Relaxed surfaces of MoMn3B4 (Pm)

Miller indices refer to the conventional cell with roughly a = 6.1 Å, b = 3.0 Å, c = 4.2 Å, beta = 111.3°. A slab's termination, or an adsorbate's site, needn't be the most stable one. Unless it was free, the lattice is the bulk crystal's, which may come from another functional.

A (001) slab with OH added as an adsorbate (36 B, 1 H, 27 Mn, 9 Mo and 1 O atoms, net moment 80.7 μB), relaxed in r2SCAN with the first 36 atoms held:
74
Lattice="2.9982 6.0951 0 -5.9964 6.0951 0 0 0 24.8612" pbc="T T F"
Mn -1.499 1.535 5.959
Mn -4.497 4.577 6.028
Mn -1.499 4.577 6.028
Mn 1.499 4.577 6.028
Mn -4.497 7.63 5.959
Mn -1.499 7.63 5.959
B -2.998 3.099 6.66
B 0 3.099 6.66
B -2.998 6.06 6.656
B 0 6.06 6.656
B -2.998 9.194 6.66
B -2.998 12.156 6.656
B -4.497 6.072 7.646
B -1.499 6.072 7.646
B 1.499 6.072 7.646
B -1.499 3.088 7.654
B 1.499 3.088 7.654
B -1.499 9.183 7.654
Mo 0 1.528 8.322
Mn -2.998 4.582 8.346
Mn 0 4.582 8.346
Mo -2.998 7.623 8.322
Mo 0 7.623 8.322
Mn -2.998 10.678 8.346
Mn -1.499 3.082 10.024
Mn 1.499 3.082 10.024
Mn -4.497 6.099 10.043
Mn -1.499 6.099 10.043
Mn 1.499 6.099 10.043
Mn -1.499 9.177 10.024
B 0 1.502 10.648
B -2.998 4.618 10.632
B 0 4.618 10.632
B -2.998 7.597 10.648
B 0 7.597 10.648
B -2.998 10.713 10.632
B -4.497 4.629 11.658
B -1.5 4.628 11.658
B 1.499 4.628 11.659
B -4.498 7.585 11.664
B -1.499 7.587 11.665
B 1.499 7.586 11.664
Mn 0.001 0.007 12.33
Mo -2.999 3.062 12.318
Mo 0 3.067 12.316
Mn -2.998 6.107 12.334
Mn -0.003 6.106 12.333
Mo -2.998 9.159 12.317
Mn -1.499 1.535 14.028
Mn -4.487 4.594 14.022
Mn -1.51 4.599 14.022
Mn 1.499 4.595 14.03
Mn -4.496 7.621 14.028
Mn -1.501 7.628 14.047
B 0.004 0.021 14.625
B -0.007 3.057 14.644
B -2.998 6.127 14.642
B -0.005 6.12 14.632
B -2.992 9.153 14.648
B 0 9.138 14.654
B -4.515 6.099 15.648
B 1.5 6.156 15.59
B -4.499 9.112 15.587
B -1.484 3.068 15.656
B -1.482 6.105 15.653
B -1.514 9.161 15.66
Mn 0.003 1.535 16.317
Mo -2.998 4.586 16.281
Mn -3.004 7.631 16.34
Mn 0.001 7.638 16.34
Mo 0.066 4.589 16.366
Mo -3.064 10.688 16.364
O 1.498 4.516 17.98
H 1.499 5.319 18.512

A (001) slab (36 B, 27 Mn and 9 Mo atoms, net moment 81.2 μB), relaxed in r2SCAN with the first 36 atoms held:
72
Lattice="2.9982 6.0951 0 -5.9964 6.0951 0 0 0 24.8612" pbc="T T F"
Mn -1.499 1.535 5.959
Mn -4.497 4.577 6.028
Mn -1.499 4.577 6.028
Mn 1.499 4.577 6.028
Mn -4.497 7.63 5.959
Mn -1.499 7.63 5.959
B -2.998 3.099 6.66
B 0 3.099 6.66
B -2.998 6.06 6.656
B 0 6.06 6.656
B -2.998 9.194 6.66
B -2.998 12.156 6.656
B -4.497 6.072 7.646
B -1.499 6.072 7.646
B 1.499 6.072 7.646
B -1.499 3.088 7.654
B 1.499 3.088 7.654
B -1.499 9.183 7.654
Mo 0 1.528 8.322
Mn -2.998 4.582 8.346
Mn 0 4.582 8.346
Mo -2.998 7.623 8.322
Mo 0 7.623 8.322
Mn -2.998 10.678 8.346
Mn -1.499 3.082 10.024
Mn 1.499 3.082 10.024
Mn -4.497 6.099 10.043
Mn -1.499 6.099 10.043
Mn 1.499 6.099 10.043
Mn -1.499 9.177 10.024
B 0 1.502 10.648
B -2.998 4.618 10.632
B 0 4.618 10.632
B -2.998 7.597 10.648
B 0 7.597 10.648
B -2.998 10.713 10.632
B -4.498 4.628 11.659
B -1.5 4.628 11.659
B 1.499 4.628 11.659
B -4.498 7.587 11.664
B -1.5 7.587 11.664
B 1.499 7.587 11.664
Mn -0.001 0.014 12.331
Mo -2.998 3.061 12.315
Mo -0.001 3.061 12.315
Mn -2.999 6.11 12.331
Mn -0.001 6.109 12.331
Mo -2.999 9.157 12.315
Mn -1.5 1.535 14.041
Mn -4.497 4.596 14.027
Mn -1.5 4.597 14.027
Mn 1.499 4.596 14.027
Mn -4.498 7.63 14.041
Mn -1.5 7.63 14.041
B -0.001 0.042 14.635
B -0.001 3.042 14.648
B -2.999 6.137 14.635
B -0.001 6.137 14.636
B -2.999 9.137 14.648
B -0.001 9.137 14.648
B -1.5 3.043 15.644
B -4.498 6.128 15.636
B -1.5 6.129 15.636
B 1.499 6.128 15.637
B -4.498 9.139 15.645
B -1.5 9.138 15.644
Mo -2.999 4.589 16.276
Mo -0.001 4.589 16.277
Mo -2.999 10.684 16.277
Mn -0.001 1.541 16.353
Mn -2.999 7.636 16.353
Mn -0.001 7.635 16.354
